Relaxed structures: InGaS3

Hydrostatic pressure was applied to InGaS3. The atoms and the lattice relaxed at each pressure.

InGaS3 (P61), relaxed in PBEsol (VASP):
{"group": "P6_1", "cell": {"a": 6.692, "c": 17.954}, "sites": [["Ga", "6a", 0.0139, 0.3308, 0.6396], ["In", "6a", 0.004, 0.3329, 0.0001], ["S", "6a", 0.0106, 0.7151, 0.0115], ["S", "6a", 0.0285, 0.6522, 0.3519], ["S", "6a", 0.0474, 0.3666, 0.1492]]}

InGaS3 (P61), at 1.5 GPa, relaxed in HSE06 (VASP):
{"group": "P6_1", "cell": {"a": 6.681, "c": 17.909}, "sites": [["Ga", "6a", 0.0125, 0.3291, 0.6395], ["In", "6a", 0.0063, 0.3341, 0.0001], ["S", "6a", 0.0106, 0.713, 0.0113], ["S", "6a", 0.0266, 0.6555, 0.3517], ["S", "6a", 0.046, 0.3676, 0.1497]]}

InGaS3 (P61), at 1.5 GPa, relaxed in PBEsol (VASP):
{"group": "P6_1", "cell": {"a": 6.592, "c": 17.703}, "sites": [["Ga", "6a", 0.01, 0.325, 0.6403], ["In", "6a", 0.0104, 0.3379, 0.9998], ["S", "6a", 0.0239, 0.6463, 0.3502], ["S", "6a", 0.0243, 0.7267, 0.0111], ["S", "6a", 0.0566, 0.3724, 0.151]]}

InGaS3 (P61), at 1.5 GPa, relaxed in r2SCAN (VASP):
{"group": "P6_1", "cell": {"a": 6.671, "c": 17.84}, "sites": [["Ga", "6a", 0.0108, 0.3262, 0.6394], ["In", "6a", 0.009, 0.336, 0.0001], ["S", "6a", 0.0156, 0.7182, 0.0109], ["S", "6a", 0.026, 0.6543, 0.3511], ["S", "6a", 0.0499, 0.3715, 0.1508]]}

InGaS3 (P61), at 3 GPa, relaxed in HSE06 (VASP):
{"group": "P6_1", "cell": {"a": 6.598, "c": 17.698}, "sites": [["Ga", "6a", 0.0094, 0.3245, 0.64], ["In", "6a", 0.0113, 0.3379, 0.9999], ["S", "6a", 0.0214, 0.7223, 0.0109], ["S", "6a", 0.0233, 0.6509, 0.3503], ["S", "6a", 0.0534, 0.3722, 0.1511]]}

InGaS3 (P61), at 3 GPa, relaxed in PBEsol (VASP):
{"group": "P6_1", "cell": {"a": 6.526, "c": 17.489}, "sites": [["Ga", "6a", 0.0064, 0.3195, 0.6408], ["In", "6a", 0.0162, 0.342, 0.9997], ["S", "6a", 0.0203, 0.6435, 0.3488], ["S", "6a", 0.035, 0.7351, 0.0105], ["S", "6a", 0.0634, 0.3777, 0.1525]]}

InGaS3 (P61), at 3 GPa, relaxed in r2SCAN (VASP):
{"group": "P6_1", "cell": {"a": 6.6, "c": 17.642}, "sites": [["Ga", "6a", 0.0082, 0.3221, 0.6398], ["In", "6a", 0.0135, 0.3395, 0], ["S", "6a", 0.0229, 0.6506, 0.3499], ["S", "6a", 0.0249, 0.726, 0.0104], ["S", "6a", 0.0561, 0.3757, 0.1521]]}

InGaS3 (P61), at 4.5 GPa, relaxed in HSE06 (VASP):
{"group": "P6_1", "cell": {"a": 6.533, "c": 17.495}, "sites": [["Ga", "6a", 0.0063, 0.3199, 0.6404], ["In", "6a", 0.0163, 0.3413, 0.9998], ["S", "6a", 0.0202, 0.648, 0.3491], ["S", "6a", 0.031, 0.7299, 0.0104], ["S", "6a", 0.0598, 0.3769, 0.1525]]}

InGaS3 (P61), at 4.5 GPa, relaxed in PBEsol (VASP):
{"group": "P6_1", "cell": {"a": 6.462, "c": 17.247}, "sites": [["Ga", "6a", 0.0026, 0.3139, 0.6414], ["In", "6a", 0.022, 0.3463, 0.9996], ["S", "6a", 0.0164, 0.641, 0.3472], ["S", "6a", 0.0458, 0.7435, 0.0099], ["S", "6a", 0.0697, 0.3831, 0.1542]]}

InGaS3 (P61), at 4.5 GPa, relaxed in r2SCAN (VASP):
{"group": "P6_1", "cell": {"a": 6.537, "c": 17.456}, "sites": [["Ga", "6a", 0.0061, 0.3181, 0.64], ["In", "6a", 0.0178, 0.3427, 0], ["S", "6a", 0.0199, 0.6476, 0.3489], ["S", "6a", 0.0332, 0.733, 0.0099], ["S", "6a", 0.0613, 0.38, 0.1534]]}
